Relaxed structures from a DFT study of the etch step (*Ge)(*Si)(*SiCl)GeCl + HCl(g) → (*Ge)(*Si)GeCl2 + *SiHCl (HCl breaking the Ge-Si dimer bond) on Si0.5Ge0.5(100)-(2×1), with one Cl on each dimer atom

They can include metastable forms, forms that only their symmetry keeps from distorting, and reference structures, such as a clean host or a free molecule. Many lattices were held, and may come from another functional. Learned potentials proposed many of the starting structures, and made any amorphous part.

A slab (9 Cl, 28 Ge, 17 H and 28 Si atoms), relaxed in r2SCAN+rVV10 with the first 32 atoms held:
82
Lattice="11.0667 0 0 0 11.0667 0 0 0 27.5" pbc="T T F"
H 3.596 0.844 6.008
H 9.13 0.837 6.005
H 4.705 1.918 6.013
H 10.255 1.961 6.027
H 0.814 3.578 6.035
H 6.37 3.603 6.013
H 1.926 4.693 6.019
H 7.489 4.716 6.039
H 9.122 6.337 6.039
H 3.593 6.367 6
H 4.722 7.495 6.027
H 10.248 7.492 6.04
H 0.82 9.111 6.042
H 6.348 9.117 6.04
H 1.931 10.231 6.012
H 7.464 10.232 6.009
Ge 2.767 0 6.954
Ge 8.3 0 6.954
Si 0 2.767 6.954
Ge 5.533 2.767 6.954
Ge 2.767 5.533 6.954
Si 8.3 5.533 6.954
Si 0 8.3 6.954
Si 5.533 8.3 6.954
Si 1.383 1.383 8.337
Ge 6.917 1.383 8.337
Si 4.15 4.15 8.337
Ge 9.683 4.15 8.337
Si 1.383 6.917 8.337
Si 6.917 6.917 8.337
Ge 4.15 9.683 8.337
Ge 9.683 9.683 8.337
Si 2.722 2.807 9.666
Si 0.051 5.513 9.699
Ge 5.536 5.534 9.722
Ge 2.752 8.283 9.74
Si 8.256 8.299 9.681
Si 5.545 11.048 9.713
Ge 0.002 0.045 9.761
Ge 8.331 2.744 9.785
Ge 4.109 1.384 10.99
Ge 9.658 6.896 10.988
Si 1.365 4.122 11.122
Si 6.937 4.166 11.07
Si 1.4 9.704 11.067
Si 9.716 1.402 11.223
Ge 4.159 6.921 11.216
Ge 6.904 9.663 11.16
Ge 5.535 2.773 12.375
Si 8.277 5.541 12.383
Ge 11.049 8.323 12.37
Si 2.766 11.056 12.384
Si 0.035 2.764 12.571
Ge 2.726 5.485 12.598
Si 5.537 8.305 12.638
Ge 8.336 11.061 12.619
Si 1.431 1.295 13.833
Ge 6.832 1.414 13.938
Ge 4.217 4.096 13.947
Ge 9.655 4.228 13.874
Si 6.965 6.844 13.854
Ge 1.287 6.957 13.922
Si 9.767 9.627 13.904
Si 4.107 9.77 13.851
Si 5.013 0.44 15.142
Ge 3.266 2.177 15.127
Ge 7.758 3.327 15.146
Si 6.035 5.1 15.138
Ge 8.804 7.781 15.102
Ge 2.243 8.88 15.076
Si 0.475 10.605 15.083
Si 10.544 6.038 15.167
Cl 0 0.032 17.01
Cl 5.551 5.637 17.049
Cl 11.015 5.562 17.094
Cl 8.248 8.332 17.119
Cl 2.765 8.394 17.136
Cl 5.501 10.986 17.056
Cl 2.707 2.691 17.156
Cl 8.275 2.847 17.193
H 0.863 8.452 18.779
Cl 0.078 8.348 19.79

A slab (9 Cl, 28 Ge, 17 H and 28 Si atoms), relaxed in r2SCAN+rVV10 with the first 32 atoms held:
82
Lattice="11.0667 0 0 0 11.0667 0 0 0 27.5" pbc="T T F"
H 3.596 0.844 6.008
H 9.13 0.837 6.005
H 4.705 1.918 6.013
H 10.255 1.961 6.027
H 0.814 3.578 6.035
H 6.37 3.603 6.013
H 1.926 4.693 6.019
H 7.489 4.716 6.039
H 9.122 6.337 6.039
H 3.593 6.367 6
H 4.722 7.495 6.027
H 10.248 7.492 6.04
H 0.82 9.111 6.042
H 6.348 9.117 6.04
H 1.931 10.231 6.012
H 7.464 10.232 6.009
Ge 2.767 0 6.954
Ge 8.3 0 6.954
Si 0 2.767 6.954
Ge 5.533 2.767 6.954
Ge 2.767 5.533 6.954
Si 8.3 5.533 6.954
Si 0 8.3 6.954
Si 5.533 8.3 6.954
Si 1.383 1.383 8.337
Ge 6.917 1.383 8.337
Si 4.15 4.15 8.337
Ge 9.683 4.15 8.337
Si 1.383 6.917 8.337
Si 6.917 6.917 8.337
Ge 4.15 9.683 8.337
Ge 9.683 9.683 8.337
Si 2.723 2.806 9.667
Si 0.051 5.512 9.699
Ge 5.537 5.533 9.722
Ge 2.752 8.283 9.74
Si 8.256 8.3 9.682
Si 5.546 11.048 9.713
Ge 0.002 0.045 9.76
Ge 8.331 2.744 9.785
Ge 4.11 1.382 10.991
Ge 9.66 6.896 10.989
Si 1.364 4.12 11.122
Si 6.937 4.164 11.07
Si 1.4 9.705 11.067
Si 9.715 1.401 11.223
Ge 4.159 6.92 11.216
Ge 6.904 9.664 11.162
Ge 5.534 2.773 12.377
Si 8.28 5.539 12.383
Ge 11.051 8.322 12.372
Si 2.768 11.053 12.385
Si 0.037 2.761 12.571
Ge 2.725 5.485 12.596
Si 5.535 8.306 12.639
Ge 8.335 11.063 12.622
Si 1.432 1.29 13.833
Ge 6.828 1.413 13.94
Ge 4.216 4.098 13.947
Ge 9.655 4.223 13.874
Si 6.965 6.843 13.852
Ge 1.295 6.963 13.925
Si 9.776 9.635 13.905
Si 4.103 9.766 13.856
Si 5.009 0.439 15.143
Ge 3.264 2.179 15.124
Ge 7.758 3.324 15.148
Si 6.037 5.098 15.138
Ge 8.817 7.776 15.082
Ge 2.253 8.872 15.106
Si 0.485 10.602 15.093
Si 10.552 6.032 15.161
Cl 11.058 0.042 17.011
Cl 5.556 5.639 17.049
Cl 10.995 5.567 17.098
Cl 8.243 8.316 17.119
Cl 2.754 8.383 17.147
Cl 5.488 10.993 17.061
Cl 2.696 2.684 17.153
Cl 8.268 2.842 17.196
H 10.124 8.298 18.737
Cl 10.923 8.364 19.742

A slab (9 Cl, 28 Ge, 17 H and 28 Si atoms), relaxed in r2SCAN+rVV10 with the first 32 atoms held:
82
Lattice="11.0667 0 0 0 11.0667 0 0 0 27.5" pbc="T T F"
H 3.596 0.844 6.008
H 9.13 0.837 6.005
H 4.705 1.918 6.013
H 10.255 1.961 6.027
H 0.814 3.578 6.035
H 6.37 3.603 6.013
H 1.926 4.693 6.019
H 7.489 4.716 6.039
H 9.122 6.337 6.039
H 3.593 6.367 6
H 4.722 7.495 6.027
H 10.248 7.492 6.04
H 0.82 9.111 6.042
H 6.348 9.117 6.04
H 1.931 10.231 6.012
H 7.464 10.232 6.009
Ge 2.767 0 6.954
Ge 8.3 0 6.954
Si 0 2.767 6.954
Ge 5.533 2.767 6.954
Ge 2.767 5.533 6.954
Si 8.3 5.533 6.954
Si 0 8.3 6.954
Si 5.533 8.3 6.954
Si 1.383 1.383 8.337
Ge 6.917 1.383 8.337
Si 4.15 4.15 8.337
Ge 9.683 4.15 8.337
Si 1.383 6.917 8.337
Si 6.917 6.917 8.337
Ge 4.15 9.683 8.337
Ge 9.683 9.683 8.337
Si 2.722 2.806 9.666
Si 0.05 5.514 9.7
Ge 5.536 5.533 9.722
Ge 2.753 8.282 9.74
Si 8.256 8.3 9.682
Si 5.546 11.048 9.713
Ge 0.002 0.045 9.76
Ge 8.33 2.745 9.785
Ge 4.109 1.383 10.99
Ge 9.66 6.899 10.991
Si 1.363 4.122 11.121
Si 6.937 4.166 11.071
Si 1.399 9.703 11.067
Si 9.714 1.4 11.223
Ge 4.159 6.92 11.218
Ge 6.904 9.663 11.162
Ge 5.534 2.774 12.375
Si 8.278 5.542 12.383
Ge 11.049 8.325 12.377
Si 2.767 11.053 12.383
Si 0.033 2.764 12.569
Ge 2.72 5.488 12.597
Si 5.536 8.305 12.639
Ge 8.337 11.06 12.623
Si 1.425 1.288 13.827
Ge 6.831 1.415 13.939
Ge 4.215 4.102 13.943
Ge 9.653 4.226 13.873
Si 6.968 6.846 13.855
Ge 1.291 6.963 13.929
Si 9.77 9.63 13.914
Si 4.101 9.765 13.854
Si 5.011 0.438 15.139
Ge 3.266 2.175 15.105
Ge 7.756 3.328 15.147
Si 6.034 5.102 15.136
Ge 8.81 7.778 15.107
Ge 2.251 8.874 15.105
Si 0.483 10.603 15.093
Si 10.549 6.032 15.166
Cl 0.01 0.061 17.012
Cl 5.544 5.643 17.044
Cl 2.707 2.696 17.15
Cl 11.021 5.527 17.087
Cl 8.253 8.32 17.129
Cl 5.464 11.009 17.068
Cl 8.263 2.846 17.195
Cl 2.754 8.404 17.151
H 2.758 0.83 18.805
Cl 2.734 0.124 19.878
